Relaxed structures from a DFT study of cyclo[CH(SiCl)CHCHCHCH] adsorbed on Si-terminated ZrSi2(021) (axes c < a < b)

They can include metastable forms and reference structures, such as a clean host or a free molecule. Learned potentials proposed many of the starting structures, and made any amorphous part.

A slab (C5ClH5Si37Zr18), relaxed in rev-vdW-DF2 with the first 30 atoms held:
66
Lattice="9.9472 0 0 -3.7619 9.2084 0 0 0 27.5" pbc="T T F"
Si 2.498 0.55 6
Si 4.559 3.619 6
Si 6.621 6.689 6
Si 7.399 1.712 6.352
Si -0.487 4.781 6.352
Si 1.575 7.851 6.352
Zr 9.669 0.187 7.045
Zr 1.783 3.256 7.045
Zr 3.845 6.326 7.045
Zr 4.782 1.242 7.301
Zr 6.844 4.311 7.301
Zr -1.041 7.381 7.301
Si -0.833 2.787 7.993
Si 1.229 5.856 7.993
Si 3.291 8.926 7.993
Si 2.007 0.879 8.345
Si 4.068 3.949 8.345
Si 6.13 7.018 8.345
Si 5.917 2.707 9.291
Si -1.969 5.777 9.291
Si 0.093 8.846 9.291
Si 8.756 0.8 9.642
Si 0.871 3.869 9.642
Si 2.932 6.939 9.642
Zr 3.141 2.345 10.335
Zr 5.202 5.414 10.335
Zr -2.683 8.484 10.335
Zr 6.14 0.33 10.591
Zr 8.202 3.4 10.591
Zr 0.316 6.469 10.591
Si 4.632 8.023 11.239
Si 0.501 1.878 11.265
Si 2.562 4.937 11.283
Si 5.416 3.04 11.647
Si -2.449 6.111 11.647
Si -0.417 9.183 11.661
Si 7.224 1.849 12.589
Si -0.625 4.882 12.585
Si 1.412 7.956 12.607
Si 4.34 6.101 12.933
Si 2.234 2.9 13.007
Si -3.554 9.063 13.01
Zr 4.565 1.364 13.647
Zr 6.642 4.466 13.627
Zr -1.229 7.521 13.648
Zr -0.394 2.472 13.835
Zr 3.735 8.672 13.796
Zr 1.695 5.568 13.869
Si 3.958 4.013 14.394
Si 1.789 0.938 14.523
Si 6.048 7.066 14.478
Si 7.026 1.977 14.935
Si -0.852 5.005 14.917
Si 1.216 8.137 14.96
C 2.969 4.76 16.017
H 1.852 4.789 16.056
Si 4.336 7.433 16.108
H 2.961 2.525 16.367
C 3.569 3.434 16.353
C 3.692 5.788 16.893
C 4.663 3.673 17.278
C 4.753 4.991 17.584
H 2.966 6.195 17.631
H 5.319 2.887 17.652
Cl 5.029 8.45 17.817
H 5.492 5.443 18.243

A slab (C5ClH5Si37Zr18), relaxed in rev-vdW-DF2 with the first 30 atoms held:
66
Lattice="9.9472 0 0 -3.7619 9.2084 0 0 0 27.5" pbc="T T F"
Si 2.498 0.55 6
Si 4.559 3.619 6
Si 6.621 6.689 6
Si 7.399 1.712 6.352
Si -0.487 4.781 6.352
Si 1.575 7.851 6.352
Zr 9.669 0.187 7.045
Zr 1.783 3.256 7.045
Zr 3.845 6.326 7.045
Zr 4.782 1.242 7.301
Zr 6.844 4.311 7.301
Zr -1.041 7.381 7.301
Si -0.833 2.787 7.993
Si 1.229 5.856 7.993
Si 3.291 8.926 7.993
Si 2.007 0.879 8.345
Si 4.068 3.949 8.345
Si 6.13 7.018 8.345
Si 5.917 2.707 9.291
Si -1.969 5.777 9.291
Si 0.093 8.846 9.291
Si 8.756 0.8 9.642
Si 0.871 3.869 9.642
Si 2.932 6.939 9.642
Zr 3.141 2.345 10.335
Zr 5.202 5.414 10.335
Zr -2.683 8.484 10.335
Zr 6.14 0.33 10.591
Zr 8.202 3.4 10.591
Zr 0.316 6.469 10.591
Si 0.503 1.879 11.291
Si 2.58 4.966 11.295
Si 4.642 8.038 11.273
Si 5.45 3.072 11.624
Si -0.419 9.154 11.619
Si -2.485 6.111 11.671
Si 7.227 1.835 12.612
Si -0.634 4.87 12.576
Si 1.412 7.968 12.629
Si 2.228 2.927 12.996
Si -3.571 9.059 12.972
Si 4.349 6.004 13.122
Zr 4.559 1.375 13.449
Zr -1.283 7.51 13.611
Zr 6.647 4.476 13.659
Zr 3.755 8.641 13.84
Zr -0.44 2.48 13.896
Zr 1.654 5.58 13.854
Si 3.942 3.913 14.426
Si 1.85 1.028 14.491
Si 6.008 7.223 14.539
Si -0.832 5.029 14.908
Si 6.952 1.858 15.045
Si 1.245 8.214 15.01
Si 3.634 0.795 16.068
C 4.015 3.73 16.39
C 5.204 4.601 16.661
H 5.151 5.69 16.698
C 6.052 2.399 16.757
C 4.502 2.33 16.879
C 6.327 3.862 16.866
H 3.085 4.049 16.882
H 7.311 4.273 17.094
H 6.558 1.783 17.517
Cl -0.927 8.906 17.683
H 4.267 2.27 17.961

A slab (C5ClH5Si37Zr18), relaxed in rev-vdW-DF2 with the first 30 atoms held:
66
Lattice="9.9472 0 0 -3.7619 9.2084 0 0 0 27.5" pbc="T T F"
Si 2.498 0.55 6
Si 4.559 3.619 6
Si 6.621 6.689 6
Si 7.399 1.712 6.352
Si -0.487 4.781 6.352
Si 1.575 7.851 6.352
Zr 9.669 0.187 7.045
Zr 1.783 3.256 7.045
Zr 3.845 6.326 7.045
Zr 4.782 1.242 7.301
Zr 6.844 4.311 7.301
Zr -1.041 7.381 7.301
Si -0.833 2.787 7.993
Si 1.229 5.856 7.993
Si 3.291 8.926 7.993
Si 2.007 0.879 8.345
Si 4.068 3.949 8.345
Si 6.13 7.018 8.345
Si 5.917 2.707 9.291
Si -1.969 5.777 9.291
Si 0.093 8.846 9.291
Si 8.756 0.8 9.642
Si 0.871 3.869 9.642
Si 2.932 6.939 9.642
Zr 3.141 2.345 10.335
Zr 5.202 5.414 10.335
Zr -2.683 8.484 10.335
Zr 6.14 0.33 10.591
Zr 8.202 3.4 10.591
Zr 0.316 6.469 10.591
Si 0.51 1.893 11.265
Si 2.566 4.954 11.268
Si 4.637 8.032 11.28
Si -2.46 6.112 11.648
Si 5.42 3.044 11.651
Si -0.407 9.193 11.658
Si 7.237 1.813 12.594
Si -0.663 4.898 12.598
Si 1.426 7.957 12.583
Si 2.216 2.919 12.929
Si 4.261 5.95 12.962
Si -3.543 9.112 13.02
Zr 4.563 1.385 13.629
Zr -1.24 7.542 13.638
Zr 6.633 4.45 13.679
Zr -0.387 2.5 13.847
Zr 1.639 5.561 13.836
Zr 3.733 8.607 13.858
Si 6.022 7.073 14.369
Si 1.892 1.076 14.501
Si 3.815 4.025 14.487
Si 7.035 1.968 14.942
Si 1.2 8.089 14.92
Si -0.86 5.019 14.95
Si 5.445 4.574 16.099
H 4.181 8.125 16.135
C 5.122 7.516 16.161
H -3.312 9.187 16.239
C 6.345 8.193 16.582
C 5.026 6.278 17.05
H 4.046 6.108 17.52
C -2.962 7.455 17.598
Cl 5.348 3.216 17.727
C 6.197 6.376 17.937
H -2.002 7.713 18.042
H 6.43 5.635 18.7

A slab (C5ClH5Si37Zr18), relaxed in rev-vdW-DF2 with the first 30 atoms held:
66
Lattice="9.9472 0 0 -3.7619 9.2084 0 0 0 27.5" pbc="T T F"
Si 2.498 0.55 6
Si 4.559 3.619 6
Si 6.621 6.689 6
Si 7.399 1.712 6.352
Si -0.487 4.781 6.352
Si 1.575 7.851 6.352
Zr 9.669 0.187 7.045
Zr 1.783 3.256 7.045
Zr 3.845 6.326 7.045
Zr 4.782 1.242 7.301
Zr 6.844 4.311 7.301
Zr -1.041 7.381 7.301
Si -0.833 2.787 7.993
Si 1.229 5.856 7.993
Si 3.291 8.926 7.993
Si 2.007 0.879 8.345
Si 4.068 3.949 8.345
Si 6.13 7.018 8.345
Si 5.917 2.707 9.291
Si -1.969 5.777 9.291
Si 0.093 8.846 9.291
Si 8.756 0.8 9.642
Si 0.871 3.869 9.642
Si 2.932 6.939 9.642
Zr 3.141 2.345 10.335
Zr 5.202 5.414 10.335
Zr -2.683 8.484 10.335
Zr 6.14 0.33 10.591
Zr 8.202 3.4 10.591
Zr 0.316 6.469 10.591
Si 4.653 8.017 11.236
Si 0.503 1.881 11.276
Si 2.566 4.952 11.266
Si 5.407 3.066 11.649
Si -2.494 6.105 11.66
Si -0.425 9.189 11.674
Si 7.217 1.875 12.562
Si -0.673 4.891 12.571
Si 1.421 7.957 12.593
Si 2.224 2.906 13.03
Si 4.328 6.026 13.02
Si -3.538 9.109 13.038
Zr 4.557 1.388 13.64
Zr -1.288 7.522 13.632
Zr 6.641 4.431 13.705
Zr 3.762 8.697 13.707
Zr 1.633 5.559 13.763
Zr -0.397 2.497 13.857
Si 3.91 4.076 14.435
Si 1.823 1.003 14.566
Si 5.927 7.11 14.582
Si 7.04 1.897 14.893
Si -0.83 5.046 14.902
Si 1.094 8.107 14.953
Si 3.212 7.644 16.045
C 4.02 4.605 16.345
C 5.631 6.465 16.459
C 5.402 4.129 16.692
C 6.298 5.151 16.722
C 4.131 6.11 16.716
H 5.629 3.085 16.9
H 3.221 4.092 16.901
H 7.347 5.049 16.998
H 5.987 7.277 17.114
H 3.979 6.146 17.812
Cl 2.875 8.71 17.851

A slab (C5ClH5Si37Zr18), relaxed in rev-vdW-DF2 with the first 30 atoms held:
66
Lattice="9.9472 0 0 -3.7619 9.2084 0 0 0 27.5" pbc="T T F"
Si 2.498 0.55 6
Si 4.559 3.619 6
Si 6.621 6.689 6
Si 7.399 1.712 6.352
Si -0.487 4.781 6.352
Si 1.575 7.851 6.352
Zr 9.669 0.187 7.045
Zr 1.783 3.256 7.045
Zr 3.845 6.326 7.045
Zr 4.782 1.242 7.301
Zr 6.844 4.311 7.301
Zr -1.041 7.381 7.301
Si -0.833 2.787 7.993
Si 1.229 5.856 7.993
Si 3.291 8.926 7.993
Si 2.007 0.879 8.345
Si 4.068 3.949 8.345
Si 6.13 7.018 8.345
Si 5.917 2.707 9.291
Si -1.969 5.777 9.291
Si 0.093 8.846 9.291
Si 8.756 0.8 9.642
Si 0.871 3.869 9.642
Si 2.932 6.939 9.642
Zr 3.141 2.345 10.335
Zr 5.202 5.414 10.335
Zr -2.683 8.484 10.335
Zr 6.14 0.33 10.591
Zr 8.202 3.4 10.591
Zr 0.316 6.469 10.591
Si 0.51 1.877 11.273
Si 2.561 4.947 11.263
Si 4.648 8.016 11.3
Si 5.384 3.048 11.649
Si -2.481 6.141 11.676
Si -0.431 9.189 11.671
Si 7.213 1.827 12.575
Si -0.681 4.915 12.642
Si 1.414 7.965 12.573
Si 2.246 2.974 12.947
Si 4.303 5.975 12.985
Si -3.525 9.092 13.029
Zr 4.543 1.404 13.638
Zr 6.605 4.442 13.613
Zr -1.234 7.573 13.693
Zr -0.399 2.479 13.829
Zr 1.661 5.57 13.882
Zr 3.714 8.655 13.856
Si 1.865 1.122 14.512
Si 3.858 4.056 14.518
Si 5.845 7.108 14.469
Si 7.028 1.973 14.919
Si 1.239 8.117 14.904
Si -0.855 4.914 15.032
Si 7.17 5.973 16.035
Cl -1.672 7.824 16.551
H 4.694 4.425 17.474
C 5.745 4.301 17.731
C 6.709 5.41 17.847
H 5.969 2.127 17.892
C 6.41 3.123 17.939
C 7.793 3.405 18.255
C 7.985 4.76 18.251
H 8.557 2.654 18.448
H 6.395 6.331 18.358
H -1.039 5.296 18.463
